Relaxed point defects in YTe3Cu2 (C2/m)

Each is one defect in a periodic cell, named by the atoms that it adds and removes. Nearby atoms may have rearranged, and its site needn't be the most stable one. Unless it was free, the lattice is the bulk crystal's, which may come from another functional.

One Cu vacancy (Cu15Te24Y8), relaxed in r2SCAN+rVV10:
47
Lattice="4.0027 -6.3172 -6.7789 -4.0027 -6.3172 6.7789 -6.7825 25.2689 -12.9791" pbc="T T T"
Cu -4.494 16.708 -15.487
Te -2.054 12.636 -15.257
Te -5.653 14.557 -14.656
Y -3.083 10.487 -13.105
Y -3.062 14.795 -13.089
Te -4.202 8.241 -11.43
Te -4.227 17.04 -11.431
Te -0.415 6.318 -11.131
Te -4.1 12.63 -10.924
Cu -1.678 8.558 -10.757
Te -7.817 18.956 -10.833
Cu -5.393 10.386 -10.613
Cu -5.384 14.888 -10.601
Cu -4.79 8.562 -8.853
Cu -4.758 16.717 -8.828
Cu -8.494 14.882 -8.706
Te -2.247 4.338 -8.203
Te -2.267 8.201 -8.183
Te -5.979 10.708 -8.035
Te -5.974 14.569 -8.026
Te -9.65 17.041 -7.884
Y -3.388 2.153 -6.506
Y -3.402 10.447 -6.502
Te -0.838 -1.952 -4.931
Te -0.822 1.914 -4.947
Te -4.511 4.392 -4.793
Te -4.547 8.267 -4.764
Cu 1.693 -2.241 -4.27
Cu -2.065 -4.08 -4.072
Cu -1.992 4.064 -4.118
Cu -5.698 10.399 -3.973
Cu -1.397 2.241 -2.36
Cu -1.399 -2.252 -2.34
Cu -5.125 4.055 -2.21
Te 1.024 -6.32 -2.148
Te -2.667 -0.001 -2.002
Te -6.365 6.295 -1.837
Te -2.562 -4.387 -1.505
Te -2.585 4.386 -1.541
Y -0.008 -8.472 -0.001
Y 0.001 -4.158 -0.008
Y -3.719 -2.161 0.132
Y -3.71 2.146 0.147
Te -1.129 -10.71 1.691
Te -1.135 -1.924 1.689
Te -4.751 0.004 2.296
Cu -2.307 -4.072 2.517
